Relaxed crystal structures

Na6Mo10O33 (P-1), relaxed in r2SCAN:
{"group": "P-1", "cell": {"a": 7.547, "b": 8.14, "c": 12.348, "alpha": 70.8, "beta": 70.85, "gamma": 80.2}, "sites": [["Na", "2i", 0.1247, 0.8699, 0.7558], ["Na", "2i", 0.3728, 0.5453, 0.2481], ["Na", "2i", 0.39, 0.1432, 0.2153], ["Mo", "2i", 0.0481, 0.2695, 0.5054], ["Mo", "2i", 0.1716, 0.4258, 0.6832], ["Mo", "2i", 0.2133, 0.1109, 0.9802], ["Mo", "2i", 0.2224, 0.5196, 0.9672], ["Mo", "2i", 0.451, 0.734, 0.4884], ["O", "1a", 0, 0, 0], ["O", "2i", 0.0185, 0.0642, 0.5997], ["O", "2i", 0.0108, 0.3466, 0.0085], ["O", "2i", 0.0347, 0.5803, 0.3746], ["O", "2i", 0.0954, 0.5736, 0.7639], ["O", "2i", 0.1855, 0.2498, 0.3677], ["O", "2i", 0.1707, 0.224, 0.7917], ["O", "2i", 0.1949, 0.6635, 0.5173], ["O", "2i", 0.1966, 0.0628, 0.1299], ["O", "2i", 0.2894, 0.4923, 0.0922], ["O", "2i", 0.2836, 0.309, 0.5342], ["O", "2i", 0.3578, 0.6744, 0.8497], ["O", "2i", 0.3509, 0.321, 0.9166], ["O", "2i", 0.3893, 0.972, 0.9269], ["O", "2i", 0.393, 0.8434, 0.5926], ["O", "2i", 0.4448, 0.887, 0.3563], ["O", "2i", 0.4321, 0.4711, 0.62]]}

Na6Mo10O33 (P-1), relaxed in r2SCAN0:
{"group": "P-1", "cell": {"a": 7.496, "b": 8.11, "c": 12.251, "alpha": 70.93, "beta": 70.98, "gamma": 80.25}, "sites": [["Na", "2i", 0.1231, 0.8687, 0.7548], ["Na", "2i", 0.3734, 0.55, 0.2468], ["Na", "2i", 0.3932, 0.1414, 0.2158], ["Mo", "2i", 0.0494, 0.2704, 0.5046], ["Mo", "2i", 0.1712, 0.4266, 0.6827], ["Mo", "2i", 0.212, 0.1127, 0.98], ["Mo", "2i", 0.2222, 0.5193, 0.9674], ["Mo", "2i", 0.4503, 0.7325, 0.4885], ["O", "1a", 0, 0, 0], ["O", "2i", 0.0184, 0.0683, 0.5996], ["O", "2i", 0.0116, 0.3473, 0.0085], ["O", "2i", 0.0349, 0.5773, 0.3754], ["O", "2i", 0.0974, 0.573, 0.7631], ["O", "2i", 0.1827, 0.247, 0.3683], ["O", "2i", 0.1687, 0.227, 0.7908], ["O", "2i", 0.1954, 0.6627, 0.5173], ["O", "2i", 0.1981, 0.0648, 0.1285], ["O", "2i", 0.2881, 0.493, 0.092], ["O", "2i", 0.2827, 0.3108, 0.5336], ["O", "2i", 0.3557, 0.6738, 0.8513], ["O", "2i", 0.3502, 0.3224, 0.9163], ["O", "2i", 0.3873, 0.9765, 0.9258], ["O", "2i", 0.3946, 0.8406, 0.5923], ["O", "2i", 0.446, 0.8851, 0.3574], ["O", "2i", 0.432, 0.4704, 0.6196]]}
